Relaxed structures from a DFT study of an adatom of O on free-standing monolayer 2H-MoS2

They can include metastable forms and reference structures, such as a clean host or a free molecule. Learned potentials proposed many of the starting structures, and made any amorphous part.

A slab (Mo36OS72, charge +1, net moment 1 μB), relaxed in r2SCAN+rVV10:
109
Lattice="19.0338 0 0 -9.5169 16.4837 0 0 0 19" pbc="T T F"
S 9.517 7.305 7.65
S -4.752 10.075 7.647
S 4.753 10.075 7.648
S 7.929 10.059 7.646
S 11.106 10.059 7.646
S 6.327 1.825 7.716
S 9.518 1.827 7.696
S 12.708 1.825 7.716
S -1.578 4.583 7.723
S 1.579 4.583 7.723
S 4.752 4.554 7.699
S 7.928 4.559 7.677
S 11.107 4.558 7.677
S 14.283 4.554 7.699
S -3.17 7.33 7.658
S 0.001 7.331 7.677
S 3.172 7.331 7.658
S 6.342 7.307 7.653
S 12.693 7.307 7.653
S -1.584 10.087 7.655
S 1.585 10.087 7.655
S -6.335 12.82 7.677
S -3.175 12.838 7.675
S 0.001 12.839 7.673
S 3.177 12.838 7.676
S 6.336 12.82 7.677
S 9.517 12.815 7.682
S -4.791 15.59 7.737
S -1.595 15.58 7.698
S 1.596 15.58 7.698
S 4.792 15.59 7.738
S 3.138 1.83 7.776
S 15.896 1.83 7.776
S -7.965 15.576 7.794
S 7.967 15.576 7.795
S 0.001 1.788 7.977
Mo -3.181 5.528 9.239
Mo 3.182 5.528 9.239
Mo 6.348 5.49 9.228
Mo 9.518 5.487 9.221
Mo 12.687 5.49 9.228
Mo -4.761 8.247 9.204
Mo 4.762 8.247 9.204
Mo 7.93 8.227 9.201
Mo 11.105 8.227 9.2
Mo -1.591 8.262 9.215
Mo 1.592 8.262 9.215
Mo -3.17 10.992 9.212
Mo 0.001 11 9.215
Mo 3.172 10.992 9.213
Mo 6.341 10.969 9.208
Mo 9.518 10.962 9.208
Mo 12.694 10.969 9.207
Mo -4.756 13.728 9.249
Mo -1.587 13.738 9.236
Mo 1.589 13.738 9.237
Mo 4.757 13.728 9.25
Mo 6.345 -0.002 9.27
Mo 9.518 0 9.252
Mo 12.69 -0.002 9.271
Mo 4.756 2.744 9.287
Mo 7.929 2.743 9.251
Mo 11.106 2.743 9.251
Mo 14.279 2.744 9.287
Mo 0.001 5.533 9.265
Mo 7.914 13.681 9.26
Mo 11.121 13.681 9.259
Mo -6.361 16.472 9.336
Mo 6.362 16.472 9.336
Mo -1.625 2.833 9.363
Mo 1.626 2.833 9.363
Mo 9.518 16.373 9.457
S 6.359 1.833 10.824
S 9.517 1.832 10.805
S 12.676 1.833 10.824
S 4.772 4.607 10.803
S 7.936 4.587 10.787
S 11.099 4.587 10.787
S 14.263 4.607 10.803
S -1.632 4.712 10.848
S 1.633 4.712 10.848
S 6.348 7.332 10.764
S 9.518 7.324 10.761
S 12.687 7.332 10.764
S -3.185 7.369 10.776
S 0.001 7.382 10.785
S 3.186 7.369 10.776
S 7.93 10.047 10.758
S 11.106 10.047 10.758
S -4.756 10.066 10.763
S -1.587 10.087 10.77
S 1.588 10.087 10.77
S 4.757 10.066 10.763
S 9.518 12.749 10.795
S -6.321 12.76 10.794
S -3.165 12.805 10.788
S 0.001 12.816 10.784
S 3.166 12.805 10.788
S 6.322 12.76 10.794
S -4.737 15.541 10.836
S 4.738 15.541 10.836
S -1.578 15.557 10.807
S 1.579 15.557 10.807
S 3.185 1.841 10.88
S 15.849 1.841 10.881
S -7.863 15.409 10.876
S 7.864 15.41 10.876
S 0.001 2.407 11.137
O 0.003 0.861 11.354

A slab (Mo36OS72, charge +1, net moment 1 μB), relaxed in r2SCAN+rVV10:
109
Lattice="19.0338 0 0 -9.5169 16.4837 0 0 0 19" pbc="T T F"
S 1.587 4.579 7.65
S 4.757 4.557 7.648
S 7.931 4.553 7.644
S 11.106 4.557 7.648
S -3.171 7.341 7.643
S 0 7.341 7.643
S 3.166 7.325 7.635
S 6.341 7.306 7.63
S 9.522 7.306 7.63
S 12.697 7.325 7.636
S 7.931 10.056 7.646
S 0.007 1.815 7.717
S 3.168 1.809 7.698
S 6.341 1.814 7.678
S 9.521 1.814 7.678
S 12.694 1.809 7.698
S 15.855 1.814 7.718
S -1.586 4.584 7.654
S 14.276 4.578 7.65
S -4.76 10.097 7.663
S -1.586 10.099 7.663
S 1.588 10.097 7.663
S 4.746 10.068 7.652
S 11.117 10.068 7.652
S -3.181 12.844 7.693
S 0.009 12.844 7.693
S 6.335 12.813 7.714
S 9.527 12.813 7.714
S -6.367 12.852 7.719
S 3.195 12.852 7.719
S -4.783 15.575 7.717
S -1.586 15.572 7.699
S 1.612 15.575 7.717
S -7.982 15.597 7.773
S 4.811 15.597 7.774
S 7.931 15.537 7.896
Mo 4.761 2.746 9.231
Mo 7.931 2.741 9.223
Mo 11.102 2.746 9.231
Mo -1.586 2.782 9.243
Mo 1.6 2.78 9.241
Mo 14.263 2.779 9.241
Mo -3.174 5.513 9.203
Mo 0.003 5.513 9.203
Mo 3.176 5.499 9.197
Mo 6.345 5.482 9.194
Mo 9.518 5.481 9.194
Mo 12.687 5.499 9.198
Mo -4.759 8.249 9.201
Mo 1.588 8.249 9.201
Mo 4.755 8.224 9.192
Mo 7.931 8.212 9.188
Mo 11.107 8.224 9.192
Mo -1.586 8.255 9.203
Mo 6.336 10.938 9.221
Mo 9.527 10.938 9.221
Mo -3.174 10.999 9.229
Mo 0.003 10.999 9.229
Mo 3.176 10.987 9.232
Mo 12.687 10.987 9.232
Mo 3.16 0.005 9.293
Mo 6.341 0.002 9.255
Mo 9.522 0.002 9.255
Mo 12.702 0.005 9.294
Mo 7.931 13.594 9.33
Mo -4.763 13.745 9.266
Mo -1.586 13.743 9.252
Mo 1.591 13.745 9.266
Mo 4.779 13.738 9.304
Mo 11.083 13.738 9.304
Mo -0.011 0.08 9.353
Mo 15.874 0.08 9.354
S 6.344 7.306 10.746
S 9.518 7.306 10.746
S 6.349 1.845 10.794
S 9.514 1.845 10.794
S 3.183 1.866 10.811
S 12.679 1.865 10.812
S 0.036 1.958 10.826
S 15.827 1.957 10.826
S -1.585 4.627 10.773
S 1.597 4.625 10.77
S 4.762 4.592 10.763
S 7.931 4.582 10.76
S 11.101 4.592 10.763
S 14.266 4.625 10.77
S -3.173 7.342 10.758
S 0.002 7.342 10.758
S 3.173 7.324 10.753
S 12.69 7.324 10.753
S 4.749 10.024 10.771
S 7.931 10.006 10.765
S 11.114 10.024 10.771
S -4.757 10.065 10.777
S -1.586 10.073 10.776
S 1.586 10.065 10.776
S 6.289 12.681 10.841
S 9.572 12.682 10.841
S -6.336 12.803 10.819
S -3.169 12.815 10.805
S -0.003 12.815 10.805
S 3.164 12.803 10.819
S -4.751 15.573 10.828
S -1.586 15.572 10.81
S 1.58 15.573 10.829
S -7.948 15.584 10.871
S 4.776 15.584 10.871
O 7.934 16.32 10.858
S 7.925 14.802 11.37

A slab (Mo36OS72, charge +1, net moment 1 μB), relaxed in r2SCAN+rVV10:
109
Lattice="19.0338 0 0 -9.5169 16.4837 0 0 0 19" pbc="T T F"
S 3.175 1.832 7.284
S 6.346 1.831 7.29
S 9.516 1.831 7.29
S 12.687 1.832 7.284
S 0.004 1.856 7.261
S 15.857 1.855 7.261
S -1.586 4.587 7.285
S 1.588 4.585 7.286
S 4.759 4.58 7.29
S 7.931 4.578 7.291
S 11.103 4.579 7.29
S 14.273 4.585 7.286
S -3.172 7.328 7.292
S 0 7.329 7.292
S 3.172 7.326 7.292
S 6.344 7.325 7.29
S 9.518 7.325 7.29
S 12.69 7.326 7.292
S -4.756 10.072 7.292
S -1.586 10.073 7.295
S 1.584 10.071 7.293
S 4.754 10.068 7.286
S 7.931 10.07 7.284
S 11.108 10.067 7.286
S -6.336 12.815 7.285
S -3.17 12.819 7.292
S -0.002 12.819 7.292
S 3.165 12.816 7.286
S 6.326 12.805 7.261
S 9.536 12.805 7.261
S -7.907 15.558 7.261
S -4.751 15.566 7.286
S -1.586 15.566 7.292
S 1.579 15.566 7.286
S 4.736 15.559 7.261
S 7.931 15.567 7.278
Mo 0.031 0.018 8.802
Mo 6.346 -0.001 8.844
Mo 9.517 0 8.844
Mo 15.832 0.017 8.802
Mo -1.587 2.746 8.828
Mo 1.584 2.75 8.833
Mo 4.759 2.747 8.841
Mo 7.93 2.746 8.844
Mo 11.103 2.747 8.842
Mo 14.278 2.751 8.833
Mo -3.173 5.495 8.842
Mo 0.001 5.496 8.842
Mo 3.172 5.494 8.844
Mo 6.345 5.494 8.844
Mo 9.517 5.495 8.844
Mo 12.689 5.494 8.844
Mo -4.758 8.242 8.847
Mo -1.587 8.241 8.847
Mo 1.587 8.241 8.847
Mo 4.759 8.242 8.844
Mo 7.93 8.241 8.842
Mo 11.104 8.241 8.844
Mo -6.344 10.987 8.842
Mo -3.172 10.988 8.847
Mo 0 10.989 8.848
Mo 3.172 10.987 8.843
Mo 6.341 10.989 8.834
Mo 9.522 10.99 8.834
Mo -7.93 13.736 8.827
Mo -4.757 13.737 8.842
Mo -1.586 13.735 8.847
Mo 1.585 13.736 8.843
Mo 4.759 13.737 8.828
Mo 7.931 13.701 8.803
Mo -6.343 16.479 8.833
Mo 3.171 16.479 8.834
S 7.932 15.568 10.27
S -0.002 1.824 10.382
S 3.169 1.828 10.389
S 6.343 1.831 10.397
S 9.519 1.832 10.397
S 12.694 1.829 10.389
S 15.863 1.824 10.382
S -1.586 4.571 10.391
S 1.585 4.575 10.395
S 4.758 4.577 10.397
S 7.931 4.578 10.398
S 11.104 4.577 10.397
S 14.276 4.575 10.395
S -3.172 7.323 10.4
S 0 7.324 10.4
S 3.174 7.325 10.399
S 6.346 7.327 10.397
S 9.516 7.327 10.397
S 12.689 7.325 10.399
S -4.76 10.074 10.4
S -1.586 10.073 10.402
S 1.588 10.074 10.4
S 4.761 10.075 10.396
S 7.931 10.077 10.389
S 11.101 10.075 10.395
S -6.35 12.824 10.391
S -3.174 12.821 10.4
S 0.002 12.821 10.4
S 3.179 12.824 10.391
S 6.35 12.826 10.382
S 9.512 12.826 10.382
S -7.938 15.569 10.382
S -4.761 15.568 10.395
S -1.586 15.568 10.399
S 1.589 15.568 10.396
S 4.766 15.57 10.382
O 7.934 15.57 11.739

A slab (Mo36OS72), relaxed in HSE06:
109
Lattice="18.902 0 0 -9.451 16.3696 0 0 0 19" pbc="T T F"
S 0.003 1.841 7.267
S 3.153 1.82 7.285
S 6.302 1.819 7.289
S 9.45 1.819 7.289
S 12.6 1.82 7.286
S 15.749 1.841 7.268
S 4.726 4.548 7.289
S 7.876 4.547 7.29
S 11.026 4.548 7.289
S -1.575 4.555 7.287
S 1.577 4.554 7.287
S 14.175 4.554 7.287
S -3.15 7.278 7.291
S 0 7.278 7.291
S 3.149 7.276 7.291
S 6.3 7.274 7.289
S 9.452 7.274 7.289
S 12.603 7.276 7.291
S -4.723 10.002 7.291
S -1.575 10.004 7.293
S 1.573 10.002 7.291
S 4.721 9.999 7.287
S 7.876 10.001 7.285
S 11.031 9.999 7.287
S -6.294 12.728 7.287
S -3.148 12.73 7.291
S -0.002 12.73 7.291
S 3.144 12.728 7.287
S 6.283 12.718 7.268
S 9.469 12.718 7.268
S -7.855 15.452 7.267
S -4.719 15.458 7.287
S -1.575 15.459 7.291
S 1.569 15.458 7.287
S 4.705 15.452 7.268
S 7.876 15.46 7.286
Mo 0.028 0.016 8.806
Mo 6.302 0 8.837
Mo 9.45 0 8.837
Mo 15.724 0.016 8.807
Mo -1.575 2.729 8.826
Mo 1.573 2.732 8.829
Mo 4.726 2.728 8.835
Mo 7.876 2.728 8.837
Mo 11.026 2.728 8.835
Mo 14.179 2.732 8.829
Mo -3.151 5.458 8.837
Mo 0.001 5.458 8.837
Mo 3.151 5.457 8.837
Mo 6.301 5.456 8.837
Mo 9.451 5.456 8.837
Mo 12.601 5.457 8.837
Mo -4.725 8.185 8.84
Mo -1.575 8.185 8.841
Mo 1.575 8.185 8.84
Mo 4.726 8.184 8.837
Mo 7.876 8.184 8.835
Mo 11.027 8.184 8.837
Mo -6.299 10.911 8.837
Mo -3.15 10.913 8.841
Mo 0 10.913 8.841
Mo 3.149 10.911 8.837
Mo 6.296 10.913 8.829
Mo 9.456 10.913 8.829
Mo -7.875 13.641 8.826
Mo -4.723 13.641 8.837
Mo -1.575 13.641 8.84
Mo 1.573 13.641 8.837
Mo 4.725 13.641 8.826
Mo 7.876 13.609 8.807
Mo -6.298 16.365 8.829
Mo 3.148 16.365 8.829
S 7.876 15.46 10.269
S 0.001 1.816 10.373
S 3.148 1.817 10.378
S 6.3 1.819 10.384
S 9.452 1.819 10.384
S 12.604 1.817 10.378
S 15.751 1.817 10.374
S -1.575 4.543 10.38
S 1.576 4.546 10.383
S 4.726 4.546 10.384
S 7.876 4.547 10.385
S 11.026 4.546 10.384
S 14.176 4.546 10.383
S -3.15 7.274 10.388
S 0 7.274 10.388
S 3.151 7.275 10.386
S 6.302 7.276 10.384
S 9.45 7.276 10.384
S 12.601 7.275 10.386
S -4.726 10.004 10.388
S -1.575 10.003 10.389
S 1.576 10.004 10.388
S 4.727 10.004 10.383
S 7.876 10.006 10.378
S 11.026 10.004 10.383
S -6.304 12.734 10.38
S -3.151 12.732 10.388
S 0.001 12.732 10.388
S 3.154 12.734 10.38
S 6.303 12.733 10.374
S 9.449 12.733 10.374
S -7.877 15.462 10.373
S -4.726 15.461 10.383
S -1.575 15.461 10.386
S 1.576 15.461 10.383
S 4.727 15.461 10.374
O 7.877 15.46 11.733

A slab (Mo36OS72, charge -1, net moment 1 μB), relaxed in r2SCAN+rVV10:
109
Lattice="19.0338 0 0 -9.5169 16.4837 0 0 0 19" pbc="T T F"
S 3.175 1.831 7.278
S 6.347 1.831 7.281
S 9.516 1.833 7.28
S 12.688 1.832 7.277
S 0.003 1.854 7.26
S 15.86 1.854 7.258
S -1.585 4.586 7.278
S 1.59 4.585 7.279
S 4.759 4.58 7.281
S 7.931 4.578 7.281
S 11.105 4.58 7.28
S 14.274 4.586 7.279
S -3.17 7.329 7.283
S 0.001 7.33 7.283
S 3.172 7.326 7.282
S 6.346 7.325 7.281
S 9.518 7.326 7.28
S 12.691 7.326 7.282
S -4.755 10.073 7.283
S -1.585 10.073 7.284
S 1.586 10.072 7.283
S 4.754 10.069 7.278
S 7.932 10.071 7.277
S 11.11 10.069 7.279
S -6.337 12.816 7.278
S -3.168 12.819 7.283
S -0.002 12.82 7.282
S 3.166 12.816 7.278
S 6.328 12.807 7.257
S 9.536 12.807 7.258
S -7.908 15.559 7.26
S -4.751 15.567 7.279
S -1.586 15.566 7.282
S 1.581 15.566 7.278
S 4.737 15.56 7.257
S 7.931 15.567 7.278
Mo 0.031 0.016 8.804
Mo 6.347 0 8.835
Mo 9.517 0 8.834
Mo 15.83 0.017 8.802
Mo -1.586 2.749 8.823
Mo 4.76 2.747 8.833
Mo 7.932 2.748 8.834
Mo 11.104 2.748 8.832
Mo 1.585 2.751 8.828
Mo 14.278 2.751 8.826
Mo -3.172 5.497 8.834
Mo 0.002 5.497 8.834
Mo 3.174 5.495 8.835
Mo 6.346 5.495 8.834
Mo 9.518 5.495 8.834
Mo 12.69 5.495 8.835
Mo -4.757 8.242 8.837
Mo -1.585 8.242 8.838
Mo 1.587 8.242 8.837
Mo 4.759 8.241 8.835
Mo 7.932 8.242 8.832
Mo 11.105 8.241 8.835
Mo -6.342 10.988 8.834
Mo -3.171 10.989 8.838
Mo 0.001 10.989 8.837
Mo 3.172 10.988 8.834
Mo 6.34 10.99 8.827
Mo 9.523 10.99 8.827
Mo -7.928 13.736 8.824
Mo -4.755 13.736 8.834
Mo -1.585 13.736 8.837
Mo 1.585 13.737 8.834
Mo 4.759 13.737 8.822
Mo 7.931 13.7 8.803
Mo -6.341 16.479 8.828
Mo 3.17 16.479 8.826
S 7.929 15.567 10.267
S -0.001 1.829 10.377
S 3.171 1.829 10.382
S 6.346 1.832 10.388
S 9.519 1.833 10.387
S 12.692 1.829 10.381
S 15.863 1.828 10.376
S -1.586 4.575 10.384
S 1.588 4.578 10.387
S 4.759 4.579 10.388
S 7.932 4.578 10.388
S 11.105 4.578 10.387
S 14.276 4.578 10.386
S -3.17 7.325 10.391
S 0.001 7.326 10.391
S 3.174 7.325 10.389
S 6.348 7.327 10.387
S 9.517 7.328 10.388
S 12.689 7.325 10.389
S -4.758 10.075 10.391
S -1.585 10.073 10.391
S 1.589 10.074 10.39
S 4.76 10.075 10.386
S 7.931 10.076 10.381
S 11.105 10.074 10.387
S -6.347 12.822 10.384
S -3.171 12.821 10.391
S 0.002 12.822 10.39
S 3.177 12.822 10.383
S 6.349 12.823 10.377
S 9.515 12.824 10.377
S -7.932 15.568 10.378
S -4.758 15.569 10.387
S -1.585 15.568 10.389
S 1.589 15.569 10.386
S 4.762 15.57 10.376
O 7.924 15.562 11.743

A slab (Mo36OS72, charge -1, net moment 1 μB), relaxed in r2SCAN+rVV10:
109
Lattice="19.0338 0 0 -9.5169 16.4837 0 0 0 19" pbc="T T F"
S 3.174 1.833 7.277
S 6.346 1.83 7.28
S 9.517 1.831 7.28
S 12.687 1.832 7.277
S 0.005 1.855 7.257
S 15.859 1.853 7.258
S -1.587 4.587 7.278
S 1.589 4.584 7.278
S 4.76 4.58 7.28
S 7.931 4.579 7.281
S 11.103 4.578 7.28
S 14.275 4.585 7.278
S -3.172 7.327 7.282
S 0.001 7.329 7.282
S 3.171 7.327 7.282
S 6.345 7.324 7.281
S 9.519 7.325 7.281
S 12.69 7.326 7.282
S -4.755 10.072 7.283
S -1.586 10.073 7.284
S 1.584 10.071 7.283
S 4.755 10.069 7.279
S 7.93 10.072 7.278
S 11.108 10.067 7.279
S -6.338 12.816 7.278
S -3.169 12.818 7.282
S -0.001 12.819 7.282
S 3.166 12.817 7.279
S 6.328 12.806 7.26
S 9.535 12.808 7.26
S -7.909 15.558 7.258
S -4.751 15.566 7.279
S -1.586 15.567 7.282
S 1.58 15.565 7.279
S 4.739 15.559 7.258
S 7.93 15.568 7.279
Mo 0.031 0.019 8.802
Mo 6.346 0 8.834
Mo 9.517 0 8.834
Mo 15.831 0.018 8.803
Mo -1.585 2.748 8.823
Mo 4.76 2.747 8.832
Mo 7.931 2.747 8.834
Mo 11.104 2.747 8.832
Mo 1.584 2.751 8.826
Mo 14.278 2.751 8.827
Mo -3.173 5.496 8.834
Mo 0.002 5.496 8.834
Mo 3.173 5.495 8.834
Mo 6.345 5.494 8.834
Mo 9.518 5.494 8.834
Mo 12.689 5.494 8.835
Mo -4.757 8.241 8.837
Mo -1.586 8.241 8.837
Mo 1.586 8.241 8.837
Mo 4.758 8.24 8.835
Mo 7.931 8.241 8.833
Mo 11.104 8.24 8.835
Mo -6.343 10.987 8.834
Mo -3.171 10.988 8.837
Mo 0 10.988 8.837
Mo 3.171 10.987 8.834
Mo 6.34 10.989 8.828
Mo 9.521 10.989 8.828
Mo -7.929 13.735 8.823
Mo -4.756 13.735 8.834
Mo -1.585 13.735 8.837
Mo 1.584 13.735 8.834
Mo 4.758 13.735 8.823
Mo 7.93 13.702 8.805
Mo -6.342 16.48 8.827
Mo 3.17 16.479 8.827
S 7.933 15.572 10.267
S 0.001 1.829 10.377
S 3.17 1.831 10.381
S 6.344 1.831 10.387
S 9.519 1.832 10.387
S 12.692 1.83 10.381
S 15.863 1.827 10.377
S -1.586 4.575 10.383
S 1.587 4.577 10.386
S 4.76 4.578 10.387
S 7.93 4.579 10.388
S 11.104 4.576 10.387
S 14.277 4.578 10.386
S -3.172 7.324 10.39
S 0.001 7.325 10.39
S 3.172 7.325 10.389
S 6.346 7.325 10.387
S 9.517 7.326 10.388
S 12.688 7.325 10.389
S -4.758 10.073 10.39
S -1.586 10.073 10.391
S 1.587 10.072 10.39
S 4.76 10.073 10.387
S 7.93 10.076 10.382
S 11.103 10.072 10.386
S -6.348 12.822 10.384
S -3.172 12.82 10.39
S 0.002 12.821 10.39
S 3.175 12.823 10.384
S 6.347 12.821 10.378
S 9.516 12.823 10.378
S -7.934 15.568 10.377
S -4.758 15.568 10.386
S -1.586 15.569 10.389
S 1.587 15.567 10.386
S 4.763 15.569 10.377
O 7.934 15.58 11.743

A slab (Mo36OS72, charge -2), relaxed in r2SCAN+rVV10:
109
Lattice="19.0338 0 0 -9.5169 16.4837 0 0 0 19" pbc="T T F"
S 7.953 15.577 7.123
S -0.011 1.831 7.227
S 3.167 1.828 7.233
S 6.343 1.83 7.233
S 9.518 1.83 7.238
S 12.688 1.836 7.236
S -1.588 4.571 7.236
S 1.582 4.577 7.235
S 4.756 4.577 7.234
S 7.931 4.579 7.237
S 11.108 4.585 7.237
S 14.281 4.585 7.234
S -3.169 7.327 7.238
S -0.002 7.326 7.237
S 3.171 7.328 7.237
S 6.345 7.327 7.238
S 9.524 7.328 7.237
S 12.696 7.33 7.234
S -4.755 10.075 7.237
S -1.585 10.073 7.238
S 1.586 10.074 7.24
S 4.76 10.081 7.236
S 7.935 10.072 7.236
S 11.112 10.075 7.234
S -6.35 12.821 7.235
S -3.172 12.818 7.236
S 0.001 12.819 7.24
S 3.183 12.827 7.243
S 6.355 12.83 7.24
S 9.5 12.83 7.25
S -7.935 15.558 7.227
S -4.76 15.564 7.234
S -1.584 15.565 7.237
S 1.593 15.564 7.236
S 4.772 15.574 7.244
S 15.86 1.808 7.253
Mo 6.344 0.001 8.789
Mo 12.676 0.017 8.794
Mo -1.585 2.743 8.79
Mo 1.582 2.742 8.787
Mo 4.756 2.745 8.788
Mo 7.927 2.746 8.79
Mo 11.105 2.752 8.79
Mo 14.253 2.766 8.793
Mo -3.167 5.496 8.793
Mo -0.004 5.492 8.791
Mo 3.173 5.493 8.79
Mo 6.342 5.491 8.79
Mo 9.52 5.496 8.791
Mo 12.7 5.501 8.791
Mo -4.754 8.244 8.793
Mo -1.586 8.243 8.793
Mo 1.585 8.24 8.792
Mo 4.755 8.249 8.791
Mo 7.937 8.242 8.79
Mo 11.114 8.247 8.791
Mo -6.339 10.992 8.792
Mo -3.17 10.988 8.793
Mo -0.001 10.988 8.794
Mo 3.174 10.989 8.794
Mo 6.354 10.974 8.793
Mo 9.523 10.964 8.792
Mo -7.931 13.738 8.789
Mo -4.762 13.733 8.791
Mo -1.588 13.735 8.792
Mo 1.587 13.737 8.795
Mo 4.771 13.743 8.794
Mo 7.92 13.845 8.796
Mo 6.44 16.414 8.8
Mo -6.348 16.481 8.787
Mo 0.005 16.476 8.791
Mo 9.476 16.459 8.774
S -0.006 1.821 10.345
S 3.166 1.827 10.34
S 6.341 1.831 10.345
S 9.517 1.833 10.344
S 12.686 1.837 10.347
S 15.858 1.814 10.336
S -1.586 4.569 10.348
S 1.583 4.573 10.344
S 4.756 4.575 10.345
S 7.93 4.578 10.343
S 11.107 4.584 10.345
S -3.169 7.327 10.349
S -0.001 7.324 10.348
S 3.172 7.326 10.345
S 6.347 7.326 10.344
S 9.523 7.327 10.345
S 12.694 7.329 10.348
S -4.756 10.075 10.349
S -1.586 10.073 10.349
S 1.587 10.073 10.347
S 7.935 10.07 10.346
S -6.351 12.824 10.348
S -3.174 12.82 10.348
S 0 12.82 10.348
S 3.185 12.828 10.348
S 9.503 12.827 10.336
S -7.94 15.567 10.344
S -4.763 15.567 10.344
S -1.586 15.567 10.345
S 14.28 4.586 10.352
S 4.761 10.078 10.35
S 11.112 10.074 10.351
S 6.355 12.822 10.354
S 1.59 15.566 10.351
S 4.763 15.578 10.353
S 7.951 15.575 10.391
O 8.006 15.599 11.877

A slab (Mo36OS72, charge -2, net moment 2 μB), relaxed in r2SCAN+rVV10:
109
Lattice="19.0338 0 0 -9.5169 16.4837 0 0 0 19" pbc="T T F"
S 3.175 1.833 7.276
S 6.347 1.832 7.278
S 9.518 1.832 7.278
S 12.69 1.833 7.276
S 0.004 1.854 7.258
S 15.86 1.854 7.259
S -1.585 4.587 7.277
S 1.589 4.586 7.277
S 4.761 4.581 7.278
S 7.933 4.58 7.279
S 11.104 4.581 7.278
S 14.275 4.586 7.277
S -3.17 7.33 7.281
S 0.001 7.33 7.281
S 3.173 7.328 7.28
S 6.346 7.326 7.278
S 9.519 7.326 7.278
S 12.692 7.328 7.28
S -4.754 10.073 7.281
S -1.584 10.074 7.282
S 1.585 10.073 7.281
S 4.756 10.07 7.277
S 7.932 10.073 7.276
S 11.109 10.07 7.277
S -6.336 12.818 7.277
S -3.168 12.82 7.281
S 0 12.82 7.281
S 3.168 12.818 7.277
S 6.329 12.809 7.259
S 9.536 12.809 7.258
S -7.909 15.56 7.258
S -4.75 15.567 7.277
S -1.584 15.568 7.28
S 1.582 15.567 7.277
S 4.74 15.561 7.259
S 7.932 15.569 7.283
Mo 0.035 0.02 8.803
Mo 6.348 0.001 8.83
Mo 9.517 0.001 8.831
Mo 15.831 0.02 8.803
Mo -1.584 2.75 8.82
Mo 4.76 2.749 8.828
Mo 7.932 2.748 8.83
Mo 11.104 2.749 8.828
Mo 1.585 2.753 8.823
Mo 14.28 2.753 8.824
Mo -3.171 5.498 8.83
Mo 0.002 5.498 8.83
Mo 3.175 5.497 8.83
Mo 6.346 5.496 8.83
Mo 9.519 5.496 8.83
Mo 12.69 5.497 8.831
Mo -4.756 8.243 8.833
Mo -1.584 8.243 8.833
Mo 1.588 8.243 8.833
Mo 4.76 8.242 8.83
Mo 7.932 8.243 8.828
Mo 11.105 8.242 8.83
Mo -6.341 10.989 8.83
Mo -3.17 10.99 8.833
Mo 0.001 10.99 8.833
Mo 3.172 10.989 8.83
Mo 6.341 10.99 8.824
Mo 9.524 10.99 8.823
Mo -7.928 13.737 8.82
Mo -4.754 13.737 8.83
Mo -1.584 13.737 8.833
Mo 1.586 13.737 8.83
Mo 4.759 13.737 8.821
Mo 7.933 13.7 8.803
Mo -6.341 16.48 8.823
Mo 3.172 16.481 8.824
S 7.933 15.569 10.263
S 0.001 1.831 10.373
S 3.172 1.831 10.375
S 6.346 1.833 10.381
S 9.519 1.833 10.381
S 12.693 1.831 10.375
S 15.864 1.831 10.373
S -1.584 4.577 10.378
S 1.588 4.58 10.38
S 4.76 4.579 10.381
S 7.932 4.58 10.381
S 11.104 4.579 10.381
S 14.277 4.58 10.38
S -3.171 7.327 10.384
S 0.002 7.327 10.384
S 3.175 7.327 10.383
S 6.347 7.327 10.381
S 9.518 7.327 10.381
S 12.69 7.327 10.383
S -4.757 10.075 10.384
S -1.584 10.074 10.385
S 1.588 10.075 10.384
S 4.761 10.074 10.38
S 7.933 10.077 10.375
S 11.104 10.074 10.38
S -6.345 12.823 10.378
S -3.171 12.822 10.384
S 0.002 12.822 10.384
S 3.177 12.823 10.378
S 6.347 12.823 10.373
S 9.518 12.823 10.373
S -7.93 15.569 10.373
S -4.757 15.569 10.38
S -1.585 15.57 10.383
S 1.588 15.569 10.38
S 4.762 15.569 10.373
O 7.933 15.569 11.742
